Relaxed structures from a DFT study of CH3CH(OH)CH2NCH2 adsorbed on Ni-terminated δ-Ni2Si(100) (axes b < a < c)

They can include metastable forms and reference structures, such as a clean host or a free molecule. Learned potentials proposed many of the starting structures, and made any amorphous part.

A slab (C4H9NNi48OSi24), relaxed in rev-vdW-DF2 with the first 32 atoms held:
87
Lattice="10.2355 0 0 -0.551 10.2207 0 0 0 25" pbc="T T F"
Ni 0.311 1.679 6
Ni 7.85 4.234 6
Ni 5.154 6.789 6
Ni 2.457 9.344 6
Ni 4.737 0.949 6.646
Ni 2.041 3.504 6.646
Ni 9.58 6.059 6.646
Ni 6.883 8.614 6.646
Si 9.008 0.055 6.872
Si 6.311 2.61 6.872
Si 3.615 5.165 6.872
Si 0.918 7.72 6.872
Si 2.542 1.332 7.232
Si -0.155 3.887 7.232
Si 7.384 6.443 7.232
Si 4.687 8.998 7.232
Ni 8.507 2.226 7.459
Ni 5.81 4.782 7.459
Ni 3.114 7.337 7.459
Ni 0.417 9.892 7.459
Ni 6.777 0.401 8.104
Ni 4.081 2.956 8.104
Ni 1.384 5.511 8.104
Ni 8.923 8.067 8.104
Ni 0.762 2.154 8.508
Ni 8.3 4.709 8.508
Ni 5.604 7.264 8.508
Ni 2.907 9.819 8.508
Ni 9.268 0.329 9.154
Ni 6.571 2.884 9.154
Ni 3.874 5.439 9.154
Ni 1.178 7.994 9.154
Si 4.989 1.232 9.332
Si 9.846 6.326 9.341
Si 7.142 8.882 9.286
Si 2.299 3.779 9.353
Si 8.726 2.463 9.789
Si 6.035 5.016 9.793
Si 3.339 7.574 9.792
Si 0.644 10.128 9.78
Ni 2.772 1.581 9.932
Ni 0.078 4.133 9.935
Ni 7.621 6.682 9.903
Ni 4.922 9.252 9.884
Ni 4.494 3.403 10.535
Ni 1.807 5.954 10.538
Ni 7.164 0.844 10.595
Ni 9.343 8.479 10.569
Ni 0.353 1.729 11.035
Ni 7.89 4.273 11.043
Ni 2.5 9.391 11.04
Ni 5.184 6.816 11.058
Ni 6.857 8.579 11.494
Ni 4.731 0.93 11.564
Ni 2.025 3.489 11.586
Ni 9.554 6.048 11.576
Si 8.399 10.218 12.059
Ni 8.492 2.209 12.232
Ni 5.79 4.741 12.233
Si 7.371 6.428 12.223
Ni 3.078 7.314 12.231
Si 4.668 8.982 12.174
Ni 0.401 9.876 12.2
Si 2.538 1.32 12.263
Si 6.251 2.52 12.28
Si -0.169 3.883 12.268
Si 3.553 5.1 12.309
Si 0.838 7.651 12.275
Ni 4.053 2.918 12.897
Ni 1.346 5.48 12.902
Ni 6.782 0.311 12.997
Ni 8.862 8.059 12.958
H 6.062 8.093 14.48
H 8.764 9.675 14.776
O 8.729 8.708 14.931
N 6.159 10.155 14.884
H 7.633 6.333 15.314
C 6.28 8.751 15.333
H 6.376 1.863 15.52
C 6.452 0.808 15.795
C 7.67 8.413 15.882
H 5.543 8.551 16.13
C 7.78 6.941 16.221
H 8.775 6.719 16.629
H 6.283 0.511 16.839
H 7.869 9.037 16.773
H 7.019 6.657 16.96

A slab (C4H9NNi48OSi24), relaxed in rev-vdW-DF2 with the first 32 atoms held:
87
Lattice="10.2355 0 0 -0.551 10.2207 0 0 0 25" pbc="T T F"
Ni 0.311 1.679 6
Ni 7.85 4.234 6
Ni 5.154 6.789 6
Ni 2.457 9.344 6
Ni 4.737 0.949 6.646
Ni 2.041 3.504 6.646
Ni 9.58 6.059 6.646
Ni 6.883 8.614 6.646
Si 9.008 0.055 6.872
Si 6.311 2.61 6.872
Si 3.615 5.165 6.872
Si 0.918 7.72 6.872
Si 2.542 1.332 7.232
Si -0.155 3.887 7.232
Si 7.384 6.443 7.232
Si 4.687 8.998 7.232
Ni 8.507 2.226 7.459
Ni 5.81 4.782 7.459
Ni 3.114 7.337 7.459
Ni 0.417 9.892 7.459
Ni 6.777 0.401 8.104
Ni 4.081 2.956 8.104
Ni 1.384 5.511 8.104
Ni 8.923 8.067 8.104
Ni 0.762 2.154 8.508
Ni 8.3 4.709 8.508
Ni 5.604 7.264 8.508
Ni 2.907 9.819 8.508
Ni 9.268 0.329 9.154
Ni 6.571 2.884 9.154
Ni 3.874 5.439 9.154
Ni 1.178 7.994 9.154
Si 4.992 1.224 9.337
Si 2.298 3.78 9.341
Si 9.847 6.325 9.334
Si 7.133 8.885 9.274
Si 8.729 2.465 9.789
Si 6.031 5.022 9.799
Si 3.335 7.575 9.785
Si 0.655 10.12 9.789
Ni 2.769 1.582 9.915
Ni 0.074 4.129 9.924
Ni 7.621 6.689 9.884
Ni 4.918 9.249 9.92
Ni 4.492 3.388 10.528
Ni 1.79 5.944 10.529
Ni 7.172 0.864 10.566
Ni 9.349 8.476 10.568
Ni 0.347 1.711 11.036
Ni 7.884 4.253 11.047
Ni 5.178 6.843 11.088
Ni 2.528 9.405 11.062
Ni 6.851 8.62 11.479
Ni 4.748 0.914 11.572
Ni 2.012 3.487 11.566
Ni 9.546 6.038 11.567
Si 8.998 0.01 12.003
Si 2.544 1.324 12.242
Ni 5.78 4.737 12.223
Si 7.364 6.422 12.168
Ni 3.032 7.303 12.199
Ni 0.424 9.856 12.218
Ni 8.489 2.197 12.274
Si 6.254 2.525 12.309
Si -0.18 3.868 12.252
Si 3.543 5.108 12.285
Si 0.8 7.628 12.319
Si 4.641 8.944 12.292
Ni 4.037 2.936 12.874
Ni 1.334 5.459 12.901
Ni 6.857 0.345 12.99
Ni 8.829 8.045 12.955
H 5.895 7.236 14.14
N 5.271 9.229 14.068
H 4.882 0.861 14.535
H 8.006 9.688 14.54
C 5.793 0.27 14.663
C 5.798 8.083 14.836
O 8.211 8.758 14.806
H 7.77 6.218 15.355
H 6.286 0.362 15.636
H 5.02 7.808 15.572
C 7.11 8.256 15.613
C 7.551 6.919 16.177
H 6.977 8.985 16.432
H 6.761 6.483 16.804
H 8.458 7.041 16.783

A slab (C4H9NNi48OSi24), relaxed in rev-vdW-DF2 with the first 32 atoms held:
87
Lattice="10.2355 0 0 -0.551 10.2207 0 0 0 25" pbc="T T F"
Ni 0.311 1.679 6
Ni 7.85 4.234 6
Ni 5.154 6.789 6
Ni 2.457 9.344 6
Ni 4.737 0.949 6.646
Ni 2.041 3.504 6.646
Ni 9.58 6.059 6.646
Ni 6.883 8.614 6.646
Si 9.008 0.055 6.872
Si 6.311 2.61 6.872
Si 3.615 5.165 6.872
Si 0.918 7.72 6.872
Si 2.542 1.332 7.232
Si -0.155 3.887 7.232
Si 7.384 6.443 7.232
Si 4.687 8.998 7.232
Ni 8.507 2.226 7.459
Ni 5.81 4.782 7.459
Ni 3.114 7.337 7.459
Ni 0.417 9.892 7.459
Ni 6.777 0.401 8.104
Ni 4.081 2.956 8.104
Ni 1.384 5.511 8.104
Ni 8.923 8.067 8.104
Ni 0.762 2.154 8.508
Ni 8.3 4.709 8.508
Ni 5.604 7.264 8.508
Ni 2.907 9.819 8.508
Ni 9.268 0.329 9.154
Ni 6.571 2.884 9.154
Ni 3.874 5.439 9.154
Ni 1.178 7.994 9.154
Si 5.002 1.215 9.343
Si 2.299 3.773 9.294
Si 9.832 6.341 9.343
Si 7.143 8.887 9.351
Si 8.732 2.464 9.789
Si 6.037 5.018 9.779
Si 3.334 7.579 9.785
Si 0.643 10.126 9.793
Ni 2.776 1.573 9.91
Ni 0.081 4.14 9.891
Ni 7.617 6.691 9.934
Ni 4.923 9.242 9.935
Ni 7.201 0.839 10.532
Ni 9.344 8.511 10.541
Ni 4.497 3.362 10.581
Ni 1.773 5.962 10.576
Ni 7.9 4.28 11.033
Ni 5.195 6.841 11.033
Ni 2.502 9.392 11.042
Ni 0.335 1.703 11.056
Ni 2.011 3.467 11.506
Ni 4.707 0.934 11.579
Ni 9.574 6.041 11.581
Ni 6.871 8.598 11.582
Si 3.562 5.117 12.042
Si 2.526 1.332 12.236
Ni 8.466 2.203 12.229
Si 6.228 2.539 12.245
Si -0.18 3.869 12.185
Ni 5.804 4.766 12.187
Ni 3.094 7.326 12.221
Ni 0.406 9.852 12.232
Si 7.381 6.433 12.266
Si 0.854 7.629 12.328
Si 4.677 8.99 12.271
Si 8.403 10.21 12.293
Ni 6.745 0.368 12.89
Ni 8.891 8.033 12.91
Ni 4.02 2.993 12.992
Ni 1.395 5.44 12.954
H 1.797 3.602 14.463
O 1.595 4.498 14.816
H 4.326 5.254 14.762
N 4.151 3.171 14.909
H 4.618 1.207 15.304
H 2.559 6.893 15.402
C 3.984 4.512 15.498
C 4.512 2.22 15.7
C 2.526 4.796 15.887
C 2.329 6.248 16.266
H 4.599 4.607 16.411
H 1.287 6.426 16.565
H 2.252 4.13 16.727
H 4.739 2.415 16.757
H 2.989 6.523 17.101

A slab (C4H9NNi48OSi24), relaxed in rev-vdW-DF2 with the first 32 atoms held:
87
Lattice="10.2355 0 0 -0.551 10.2207 0 0 0 25" pbc="T T F"
Ni 0.311 1.679 6
Ni 7.85 4.234 6
Ni 5.154 6.789 6
Ni 2.457 9.344 6
Ni 4.737 0.949 6.646
Ni 2.041 3.504 6.646
Ni 9.58 6.059 6.646
Ni 6.883 8.614 6.646
Si 9.008 0.055 6.872
Si 6.311 2.61 6.872
Si 3.615 5.165 6.872
Si 0.918 7.72 6.872
Si 2.542 1.332 7.232
Si -0.155 3.887 7.232
Si 7.384 6.443 7.232
Si 4.687 8.998 7.232
Ni 8.507 2.226 7.459
Ni 5.81 4.782 7.459
Ni 3.114 7.337 7.459
Ni 0.417 9.892 7.459
Ni 6.777 0.401 8.104
Ni 4.081 2.956 8.104
Ni 1.384 5.511 8.104
Ni 8.923 8.067 8.104
Ni 0.762 2.154 8.508
Ni 8.3 4.709 8.508
Ni 5.604 7.264 8.508
Ni 2.907 9.819 8.508
Ni 9.268 0.329 9.154
Ni 6.571 2.884 9.154
Ni 3.874 5.439 9.154
Ni 1.178 7.994 9.154
Si 4.982 1.233 9.35
Si 9.838 6.32 9.327
Si 7.135 8.878 9.29
Si 2.305 3.77 9.362
Si 0.665 10.15 9.727
Si 8.737 2.478 9.781
Si 6.042 5.024 9.79
Si 3.349 7.586 9.79
Ni 0.083 4.131 9.945
Ni 7.629 6.694 9.921
Ni 4.919 9.252 9.908
Ni 2.779 1.583 9.957
Ni 4.504 3.408 10.543
Ni 1.835 5.927 10.52
Ni 7.128 0.881 10.554
Ni 9.405 8.531 10.585
Ni 7.901 4.309 11.04
Ni 5.21 6.83 11.045
Ni 0.374 1.639 11.055
Ni 2.394 9.392 11.074
Ni 6.886 8.581 11.514
Ni 4.714 0.905 11.59
Ni 2.008 3.469 11.6
Ni 9.551 6.081 11.57
Si 8.973 0.042 11.847
Si 0.903 7.68 12.015
Ni 8.489 2.233 12.181
Ni 5.801 4.752 12.225
Ni 3.117 7.306 12.213
Si 4.683 8.981 12.215
Si 2.516 1.291 12.299
Si 6.24 2.521 12.296
Si -0.172 3.896 12.279
Si 3.556 5.082 12.292
Si 7.384 6.456 12.288
Ni 0.391 9.862 12.607
Ni 6.817 0.341 12.923
Ni 4.047 2.908 12.897
Ni 1.349 5.512 12.86
Ni 8.889 8.087 13.034
N -0.491 9.397 14.331
H 9.477 1.105 14.354
H 7.029 8.823 14.39
H 0.411 7.535 14.77
O 6.711 9.69 14.751
C 9.74 8.14 14.868
C 9.6 0.259 15.053
H 7.521 1.995 15.477
C 7.69 10.196 15.701
H 9.127 7.94 15.755
H 0.052 0.596 15.85
C 7.666 1.254 16.28
H 7.779 9.43 16.491
H 6.696 1.057 16.754
H 8.348 1.679 17.029

A slab (C4H9NNi48OSi24), relaxed in rev-vdW-DF2 with the first 32 atoms held:
87
Lattice="10.2355 0 0 -0.551 10.2207 0 0 0 25" pbc="T T F"
Ni 0.311 1.679 6
Ni 7.85 4.234 6
Ni 5.154 6.789 6
Ni 2.457 9.344 6
Ni 4.737 0.949 6.646
Ni 2.041 3.504 6.646
Ni 9.58 6.059 6.646
Ni 6.883 8.614 6.646
Si 9.008 0.055 6.872
Si 6.311 2.61 6.872
Si 3.615 5.165 6.872
Si 0.918 7.72 6.872
Si 2.542 1.332 7.232
Si -0.155 3.887 7.232
Si 7.384 6.443 7.232
Si 4.687 8.998 7.232
Ni 8.507 2.226 7.459
Ni 5.81 4.782 7.459
Ni 3.114 7.337 7.459
Ni 0.417 9.892 7.459
Ni 6.777 0.401 8.104
Ni 4.081 2.956 8.104
Ni 1.384 5.511 8.104
Ni 8.923 8.067 8.104
Ni 0.762 2.154 8.508
Ni 8.3 4.709 8.508
Ni 5.604 7.264 8.508
Ni 2.907 9.819 8.508
Ni 9.268 0.329 9.154
Ni 6.571 2.884 9.154
Ni 3.874 5.439 9.154
Ni 1.178 7.994 9.154
Si 4.991 1.231 9.33
Si 2.298 3.777 9.347
Si 9.846 6.325 9.33
Si 7.142 8.887 9.296
Si 8.727 2.461 9.784
Si 6.036 5.021 9.788
Si 3.341 7.575 9.791
Si 0.641 10.127 9.784
Ni 2.773 1.579 9.93
Ni 0.078 4.131 9.93
Ni 7.622 6.689 9.896
Ni 4.921 9.252 9.888
Ni 4.492 3.409 10.531
Ni 1.809 5.952 10.537
Ni 7.17 0.836 10.609
Ni 9.343 8.476 10.579
Ni 0.357 1.728 11.036
Ni 7.89 4.278 11.043
Ni 2.5 9.391 11.041
Ni 5.193 6.829 11.053
Ni 6.861 8.596 11.513
Ni 4.728 0.93 11.562
Ni 2.024 3.491 11.58
Ni 9.561 6.045 11.562
Si 8.403 10.211 12.092
Ni 8.497 2.211 12.211
Si 6.253 2.541 12.208
Ni 5.788 4.756 12.226
Si 7.38 6.435 12.204
Ni 3.082 7.312 12.229
Si 4.665 8.983 12.182
Ni 0.404 9.876 12.205
Si 2.536 1.324 12.261
Si -0.166 3.885 12.263
Si 3.55 5.1 12.299
Si 0.844 7.653 12.258
Ni 4.055 2.923 12.889
Ni 1.346 5.483 12.901
Ni 6.731 0.319 13.038
Ni 8.882 8.043 12.973
H 6.048 8.024 14.439
H 8.595 9.442 14.888
N 6.647 10.019 14.93
C 6.196 0.681 14.994
H 7.496 6.059 14.985
O 8.765 8.468 14.962
H 6.449 1.74 15.105
H 5.179 0.379 15.285
C 6.376 8.623 15.305
C 7.681 8.035 15.846
C 7.688 6.531 15.962
H 5.587 8.565 16.076
H 8.656 6.173 16.338
H 6.899 6.208 16.657
H 7.907 8.496 16.825
